Relaxed structures from a DFT study of interstitial Zn at the 30° Shockley partial in Si (Fd-3m)

They can include metastable forms and reference structures, such as a clean host or a free molecule. Learned potentials proposed many of the starting structures, and made any amorphous part.

The defect in the perfect supercell (Si576Zn), relaxed in r2SCAN:
577
Lattice="20.0042 -18.8602 0 20.0042 18.8602 0 0 0 15.3993" pbc="T T T"
Si 20.004 -16.499 0.001
Si 22.226 -15.717 0.001
Si 22.226 -13.359 0.001
Si 15.561 -13.348 0.001
Si 17.784 -12.567 0
Si 24.448 -12.576 0.001
Si 11.113 -10.21 0
Si 17.783 -10.211 0
Si 24.444 -10.217 0.004
Si 13.336 -9.427 0
Si 20.006 -9.428 0
Si 26.664 -9.434 0.004
Si 13.337 -7.071 0
Si 20.008 -7.072 -0.001
Si 26.678 -7.072 -0.001
Si 8.889 -6.285 0
Si 15.56 -6.287 0
Si 22.231 -6.286 -0.001
Si 28.902 -6.283 0.008
Si 8.889 -3.929 0
Si 15.561 -3.931 0
Si 22.231 -3.929 0
Si 4.441 -3.144 0
Si 11.113 -3.146 0
Si 17.785 -3.147 0
Si 24.453 -3.142 0
Si 31.101 -3.052 0.03
Si 4.441 -0.788 0
Si 11.113 -0.79 0
Si 17.785 -0.791 0
Si 24.452 -0.784 0
Si 37.785 -0.779 -0.001
Si 31.102 -0.717 0.027
Si 0 0.002 0.001
Si 6.665 -0.006 0.001
Si 13.337 -0.007 0.001
Si 20.006 -0.002 0
Si 26.674 0.005 0
Si 33.342 0.023 0.003
Si 6.663 2.35 0.001
Si 13.337 2.349 0.001
Si 20.006 2.355 0.001
Si 26.672 2.363 0
Si 33.342 2.376 0.003
Si 8.887 3.131 0.001
Si 15.562 3.129 0.002
Si 22.228 3.143 0
Si 28.892 3.158 0.002
Si 35.566 3.157 0.001
Si 8.883 5.486 0.001
Si 15.565 5.484 0.007
Si 22.227 5.501 0.001
Si 28.893 5.513 0
Si 11.11 6.259 0.008
Si 17.784 6.28 0.002
Si 24.449 6.289 0
Si 31.117 6.294 0
Si 11.107 8.612 0.012
Si 17.784 8.637 0.005
Si 24.449 8.646 0
Si 13.364 9.368 0.046
Si 20.005 9.428 0.001
Si 26.67 9.435 0
Si 13.361 11.747 0.041
Si 20.001 11.786 0.001
Si 26.67 11.791 0
Si 22.223 12.573 0
Si 22.222 14.93 0
Si 17.775 15.72 -0.001
Si 18.892 -15.714 1.925
Si 18.892 -13.357 1.925
Si 25.559 -13.363 1.926
Si 14.448 -12.566 1.926
Si 21.115 -12.573 1.926
Si 14.448 -10.21 1.925
Si 21.113 -10.216 1.927
Si 27.779 -10.223 1.925
Si 10.001 -9.426 1.925
Si 16.672 -9.427 1.925
Si 23.334 -9.43 1.928
Si 10.001 -7.07 1.925
Si 16.672 -7.071 1.925
Si 23.34 -7.073 1.925
Si 30.005 -7.084 1.928
Si 12.225 -6.286 1.925
Si 18.896 -6.288 1.924
Si 25.564 -6.287 1.924
Si 32.219 -6.283 1.922
Si 5.553 -3.928 1.925
Si 12.225 -3.93 1.925
Si 18.897 -3.932 1.924
Si 25.566 -3.928 1.924
Si 32.226 -3.917 1.914
Si 7.777 -3.145 1.925
Si 14.449 -3.147 1.925
Si 21.119 -3.144 1.925
Si 27.789 -3.14 1.922
Si 34.45 -3.138 1.923
Si 1.11 -0.785 1.925
Si 7.777 -0.789 1.926
Si 14.449 -0.791 1.925
Si 21.119 -0.787 1.925
Si 27.784 -0.778 1.926
Si 34.45 -0.778 1.924
Si 3.333 -0.001 1.925
Si 10.001 -0.006 1.926
Si 16.673 -0.008 1.926
Si 23.34 0.001 1.925
Si 29.994 0.044 1.946
Si 36.673 0.005 1.925
Si 10.001 2.35 1.927
Si 16.674 2.348 1.928
Si 3.333 2.357 1.926
Si 23.34 2.358 1.925
Si 29.998 2.392 1.937
Si 36.674 2.363 1.925
Si 5.555 3.14 1.926
Si 12.226 3.13 1.928
Si 18.895 3.139 1.926
Si 25.561 3.147 1.925
Si 32.228 3.158 1.928
Si 12.229 5.485 1.932
Si 18.895 5.496 1.927
Si 25.561 5.505 1.925
Si 32.229 5.512 1.926
Si 14.459 6.247 1.943
Si 7.778 6.28 1.926
Si 21.116 6.286 1.926
Si 27.782 6.295 1.925
Si 21.116 8.644 1.926
Si 27.782 8.651 1.925
Si 9.999 9.415 1.93
Si 16.678 9.426 1.931
Si 23.337 9.432 1.925
Si 16.666 11.788 1.922
Si 23.335 11.789 1.925
Si 18.889 12.573 1.925
Si 25.557 12.576 1.925
Si 18.889 14.932 1.923
Si 21.112 15.717 1.924
Si 14.477 8.591 1.972
Si 20.003 -16.501 3.85
Si 22.226 -15.717 3.85
Si 15.558 -13.355 3.85
Si 22.226 -13.359 3.85
Si 17.781 -12.571 3.85
Si 13.336 -9.426 3.85
Si 13.337 -7.07 3.85
Si 20.006 -7.073 3.85
Si 26.674 -7.074 3.849
Si 8.889 -6.285 3.85
Si 15.56 -6.287 3.85
Si 22.229 -6.287 3.85
Si 28.896 -6.287 3.85
Si 8.889 -3.929 3.85
Si 15.561 -3.932 3.85
Si 22.231 -3.929 3.85
Si 28.898 -3.928 3.847
Si 35.56 -3.927 3.848
Si 4.443 -3.142 3.85
Si 17.785 -3.15 3.849
Si 24.453 -3.143 3.849
Si 31.119 -3.139 3.847
Si 17.786 -0.795 3.849
Si 31.116 -0.777 3.849
Si 37.784 -0.783 3.849
Si -0.002 0.001 3.85
Si 20.007 -0.003 3.85
Si 33.339 0.006 3.85
Si 20.007 2.354 3.85
Si 33.339 2.364 3.85
Si 22.228 3.143 3.85
Si 35.562 3.148 3.85
Si 22.228 5.501 3.85
Si 24.449 6.29 3.849
Si 24.45 8.647 3.849
Si 26.671 9.437 3.848
Si 13.335 11.788 3.845
Si 26.669 11.793 3.849
Si 15.556 12.575 3.848
Si 22.224 14.932 3.85
Si 17.779 15.719 3.849
Si 24.449 -12.575 3.85
Si 11.113 -10.209 3.85
Si 17.781 -10.214 3.85
Si 24.449 -10.217 3.85
Si 20.003 -9.43 3.851
Si 26.672 -9.432 3.85
Si 11.113 -3.146 3.85
Si 4.444 -0.785 3.85
Si 11.114 -0.79 3.851
Si 24.451 -0.785 3.85
Si 6.667 -0.002 3.85
Si 13.338 -0.008 3.851
Si 26.672 0.004 3.851
Si 13.339 2.347 3.853
Si 6.667 2.355 3.85
Si 26.672 2.363 3.851
Si 8.891 3.139 3.85
Si 15.566 3.123 3.858
Si 28.888 3.165 3.858
Si 8.891 5.496 3.85
Si 15.569 5.475 3.863
Si 28.891 5.518 3.854
Si 11.115 6.279 3.852
Si 17.784 6.283 3.852
Si 31.116 6.296 3.851
Si 11.117 8.636 3.853
Si 17.789 8.642 3.854
Si 13.338 9.425 3.854
Si 20.009 9.43 3.853
Si 20.002 11.788 3.85
Si 22.224 12.575 3.85
Si 18.892 -15.715 5.774
Si 18.892 -13.358 5.774
Si 25.561 -13.361 5.775
Si 14.447 -12.569 5.774
Si 21.115 -12.573 5.774
Si 14.447 -10.213 5.774
Si 21.115 -10.216 5.774
Si 27.785 -10.219 5.775
Si 10.001 -9.424 5.774
Si 16.669 -9.429 5.774
Si 23.338 -9.431 5.775
Si 10.001 -7.068 5.775
Si 16.672 -7.072 5.775
Si 23.341 -7.073 5.774
Si 30.009 -7.075 5.774
Si 12.225 -6.286 5.775
Si 18.895 -6.288 5.775
Si 25.564 -6.287 5.774
Si 32.23 -6.288 5.774
Si 5.554 -3.927 5.775
Si 12.225 -3.93 5.775
Si 18.897 -3.932 5.775
Si 25.564 -3.929 5.774
Si 32.228 -3.927 5.774
Si 7.778 -3.143 5.775
Si 14.449 -3.148 5.775
Si 21.119 -3.145 5.775
Si 27.787 -3.142 5.774
Si 34.45 -3.14 5.774
Si 1.109 -0.785 5.774
Si 7.779 -0.787 5.775
Si 14.45 -0.793 5.775
Si 21.117 -0.788 5.775
Si 27.785 -0.783 5.774
Si 34.45 -0.782 5.774
Si 3.332 0 5.775
Si 10.002 -0.003 5.775
Si 16.676 -0.017 5.775
Si 23.338 0.001 5.774
Si 30.006 0.007 5.774
Si 36.673 0.003 5.774
Si 16.68 2.335 5.775
Si 3.333 2.358 5.775
Si 10.003 2.354 5.775
Si 23.338 2.358 5.775
Si 30.004 2.366 5.774
Si 36.673 2.361 5.774
Si 5.556 3.142 5.775
Si 12.227 3.136 5.775
Si 18.896 3.139 5.775
Si 25.559 3.148 5.774
Si 32.228 3.15 5.774
Si 12.227 5.493 5.775
Si 18.897 5.497 5.775
Si 25.56 5.506 5.774
Si 32.228 5.507 5.774
Si 7.78 6.284 5.775
Si 14.449 6.28 5.776
Si 21.118 6.286 5.775
Si 27.778 6.304 5.774
Si 14.447 8.641 5.775
Si 21.122 8.644 5.775
Si 27.78 8.658 5.775
Si 10.004 9.426 5.775
Si 16.671 9.429 5.775
Si 23.341 9.432 5.775
Si 16.667 11.787 5.774
Si 23.337 11.79 5.775
Si 18.89 12.574 5.775
Si 25.558 12.577 5.775
Si 18.89 14.932 5.774
Si 21.113 15.718 5.775
Si 20.003 -16.501 7.699
Si 22.226 -15.717 7.699
Si 15.558 -13.355 7.699
Si 22.226 -13.359 7.699
Si 17.781 -12.571 7.699
Si 24.449 -12.575 7.699
Si 11.113 -10.209 7.699
Si 17.781 -10.214 7.699
Si 24.449 -10.217 7.699
Si 13.336 -9.426 7.699
Si 20.003 -9.43 7.698
Si 26.672 -9.432 7.699
Si 13.337 -7.07 7.699
Si 20.007 -7.073 7.699
Si 26.674 -7.074 7.7
Si 8.889 -6.285 7.7
Si 15.56 -6.287 7.7
Si 22.229 -6.287 7.699
Si 28.896 -6.287 7.698
Si 8.889 -3.929 7.7
Si 15.561 -3.931 7.7
Si 22.231 -3.93 7.7
Si 28.898 -3.928 7.701
Si 35.56 -3.927 7.7
Si 4.442 -3.142 7.7
Si 11.113 -3.146 7.7
Si 17.785 -3.149 7.701
Si 24.453 -3.143 7.699
Si 31.119 -3.139 7.702
Si 4.444 -0.786 7.699
Si 11.114 -0.79 7.699
Si 17.786 -0.795 7.701
Si 24.451 -0.785 7.699
Si 31.116 -0.777 7.699
Si 37.784 -0.783 7.699
Si -0.002 0.001 7.699
Si 6.667 -0.002 7.699
Si 13.338 -0.008 7.699
Si 20.007 -0.003 7.7
Si 26.672 0.004 7.698
Si 33.339 0.006 7.699
Si 13.339 2.347 7.698
Si 6.667 2.355 7.699
Si 20.007 2.354 7.7
Si 26.671 2.363 7.698
Si 33.339 2.364 7.699
Si 8.891 3.139 7.7
Si 15.565 3.122 7.693
Si 22.228 3.143 7.7
Si 35.562 3.148 7.699
Si 28.888 3.166 7.69
Si 8.891 5.496 7.7
Si 15.569 5.475 7.688
Si 22.228 5.501 7.7
Si 28.891 5.519 7.694
Si 11.115 6.279 7.699
Si 17.784 6.282 7.699
Si 24.449 6.29 7.7
Si 31.116 6.296 7.697
Si 11.117 8.636 7.698
Si 17.789 8.642 7.696
Si 24.45 8.647 7.7
Si 13.338 9.425 7.697
Si 20.009 9.43 7.697
Si 26.671 9.437 7.701
Si 13.335 11.787 7.703
Si 20.002 11.788 7.699
Si 26.67 11.793 7.7
Si 15.556 12.575 7.701
Si 22.224 12.575 7.699
Si 22.224 14.932 7.7
Si 17.779 15.719 7.7
Si 18.892 -15.714 9.624
Si 18.892 -13.357 9.624
Si 25.559 -13.363 9.624
Si 14.448 -12.565 9.623
Si 21.115 -12.573 9.623
Si 14.448 -10.21 9.623
Si 21.113 -10.216 9.622
Si 27.779 -10.222 9.625
Si 10.001 -9.426 9.624
Si 16.672 -9.427 9.624
Si 23.334 -9.43 9.621
Si 10.001 -7.069 9.624
Si 16.673 -7.071 9.624
Si 23.34 -7.073 9.624
Si 30.005 -7.084 9.62
Si 12.225 -6.286 9.624
Si 18.896 -6.288 9.625
Si 25.564 -6.287 9.625
Si 32.219 -6.283 9.626
Si 5.553 -3.928 9.625
Si 12.225 -3.93 9.624
Si 18.897 -3.932 9.625
Si 25.566 -3.928 9.625
Si 32.226 -3.917 9.634
Si 7.777 -3.145 9.624
Si 14.449 -3.147 9.625
Si 21.119 -3.144 9.624
Si 27.788 -3.139 9.626
Si 34.45 -3.138 9.625
Si 1.11 -0.785 9.624
Si 7.777 -0.789 9.624
Si 14.449 -0.791 9.625
Si 21.119 -0.787 9.625
Si 27.784 -0.778 9.622
Si 34.45 -0.778 9.624
Si 3.332 -0.001 9.624
Si 10.001 -0.006 9.624
Si 16.673 -0.008 9.624
Si 23.34 0.001 9.624
Si 29.994 0.045 9.602
Si 36.673 0.005 9.624
Si 10.001 2.35 9.623
Si 16.674 2.348 9.623
Si 3.333 2.357 9.624
Si 23.34 2.358 9.625
Si 29.998 2.392 9.611
Si 36.674 2.363 9.624
Si 5.555 3.14 9.624
Si 12.226 3.129 9.622
Si 18.895 3.139 9.624
Si 25.561 3.147 9.624
Si 32.228 3.158 9.62
Si 12.228 5.484 9.619
Si 18.895 5.496 9.623
Si 25.561 5.505 9.624
Si 32.229 5.513 9.622
Si 14.459 6.245 9.608
Si 7.778 6.28 9.624
Si 21.116 6.286 9.624
Si 27.782 6.296 9.623
Si 14.477 8.59 9.58
Si 21.116 8.643 9.624
Si 27.782 8.651 9.625
Si 9.999 9.416 9.62
Si 16.678 9.425 9.619
Si 23.338 9.431 9.625
Si 16.666 11.787 9.626
Si 23.336 11.789 9.624
Si 18.89 12.573 9.624
Si 25.558 12.576 9.625
Si 18.888 14.932 9.626
Si 21.112 15.717 9.625
Si 20.004 -16.499 11.548
Si 22.226 -15.717 11.548
Si 22.226 -13.359 11.548
Si 15.56 -13.348 11.548
Si 17.784 -12.567 11.549
Si 24.448 -12.576 11.548
Si 11.113 -10.21 11.549
Si 17.784 -10.211 11.549
Si 24.444 -10.216 11.545
Si 13.336 -9.426 11.549
Si 20.006 -9.428 11.549
Si 26.664 -9.434 11.546
Si 13.337 -7.07 11.549
Si 20.008 -7.072 11.55
Si 8.889 -6.285 11.549
Si 15.56 -6.287 11.549
Si 22.231 -6.286 11.549
Si 28.903 -6.283 11.541
Si 8.889 -3.929 11.549
Si 15.561 -3.931 11.55
Si 22.231 -3.929 11.549
Si 4.441 -3.145 11.549
Si 11.113 -3.146 11.549
Si 17.785 -3.147 11.549
Si 24.453 -3.142 11.549
Si 31.101 -3.052 11.519
Si 4.441 -0.788 11.549
Si 11.113 -0.79 11.549
Si 17.785 -0.791 11.55
Si 24.452 -0.784 11.549
Si 37.785 -0.779 11.549
Si 31.101 -0.717 11.521
Si 0 0.002 11.548
Si 6.665 -0.006 11.549
Si 13.337 -0.007 11.55
Si 20.006 -0.002 11.549
Si 26.674 0.005 11.549
Si 33.342 0.024 11.545
Si 6.663 2.35 11.549
Si 13.337 2.349 11.549
Si 20.006 2.355 11.549
Si 26.672 2.363 11.549
Si 33.342 2.377 11.545
Si 8.887 3.131 11.549
Si 15.562 3.129 11.549
Si 22.228 3.143 11.549
Si 28.892 3.158 11.547
Si 35.566 3.157 11.547
Si 8.883 5.485 11.549
Si 15.564 5.484 11.545
Si 22.227 5.501 11.549
Si 28.893 5.513 11.549
Si 11.11 6.258 11.543
Si 17.783 6.28 11.548
Si 24.449 6.289 11.549
Si 31.117 6.294 11.549
Si 11.106 8.611 11.538
Si 17.784 8.637 11.546
Si 24.449 8.646 11.55
Si 13.363 9.366 11.507
Si 20.005 9.428 11.549
Si 26.67 9.435 11.549
Si 13.36 11.746 11.506
Si 20.002 11.786 11.548
Si 26.67 11.791 11.549
Si 22.224 12.573 11.549
Si 22.222 14.93 11.549
Si 26.678 -7.072 11.55
Si 28.907 -3.917 11.552
Si 35.553 -3.918 11.557
Si 15.562 12.577 11.558
Si 17.775 15.72 11.55
Si 18.905 -15.698 13.474
Si 25.544 -13.383 13.474
Si 18.9 -13.345 13.474
Si 14.448 -12.567 13.474
Si 21.122 -12.566 13.474
Si 27.726 -10.268 13.475
Si 14.448 -10.211 13.474
Si 21.119 -10.211 13.474
Si 10.001 -9.426 13.474
Si 16.672 -9.427 13.474
Si 23.341 -9.427 13.474
Si 10.001 -7.07 13.474
Si 16.672 -7.071 13.474
Si 23.344 -7.07 13.474
Si 29.958 -7.113 13.474
Si 12.225 -6.286 13.474
Si 18.896 -6.287 13.474
Si 25.567 -6.284 13.474
Zn 32.23 -5.859 13.473
Si 5.553 -3.929 13.474
Si 12.225 -3.93 13.474
Si 18.896 -3.931 13.474
Si 25.566 -3.926 13.474
Si 32.229 -3.617 13.474
Si 7.777 -3.145 13.474
Si 14.449 -3.146 13.474
Si 21.119 -3.144 13.474
Si 27.787 -3.137 13.474
Si 34.486 -3.052 13.474
Si 1.105 -0.789 13.474
Si 7.777 -0.789 13.474
Si 14.449 -0.79 13.475
Si 21.118 -0.787 13.474
Si 27.786 -0.778 13.474
Si 34.484 -0.717 13.473
Si 3.327 -0.007 13.474
Si 10.001 -0.006 13.475
Si 16.673 -0.007 13.475
Si 23.34 0.001 13.474
Si 30.003 0.024 13.474
Si 36.7 0.044 13.474
Si 3.325 2.348 13.474
Si 16.673 2.348 13.475
Si 10.001 2.35 13.475
Si 23.34 2.359 13.474
Si 30.002 2.377 13.474
Si 36.689 2.391 13.474
Si 5.545 3.126 13.474
Si 12.225 3.133 13.475
Si 18.894 3.139 13.475
Si 25.561 3.147 13.474
Si 32.229 3.154 13.474
Si 12.225 5.488 13.475
Si 18.894 5.497 13.475
Si 25.561 5.505 13.474
Si 32.229 5.51 13.474
Si 7.758 6.247 13.475
Si 14.457 6.257 13.476
Si 21.116 6.286 13.475
Si 27.782 6.295 13.474
Si 14.463 8.61 13.476
Si 21.115 8.643 13.475
Si 27.782 8.651 13.474
Si 9.948 9.367 13.475
Si 16.677 9.415 13.475
Si 23.337 9.431 13.475
Si 12.224 10.75 13.473
Si 16.673 11.775 13.474
Si 23.335 11.788 13.475
Si 18.891 12.572 13.474
Si 25.558 12.575 13.475
Si 18.886 14.93 13.474
Si 21.109 15.714 13.474
Si 28.907 -3.918 15.395
Si 35.553 -3.918 15.391
Si 15.562 12.577 15.389
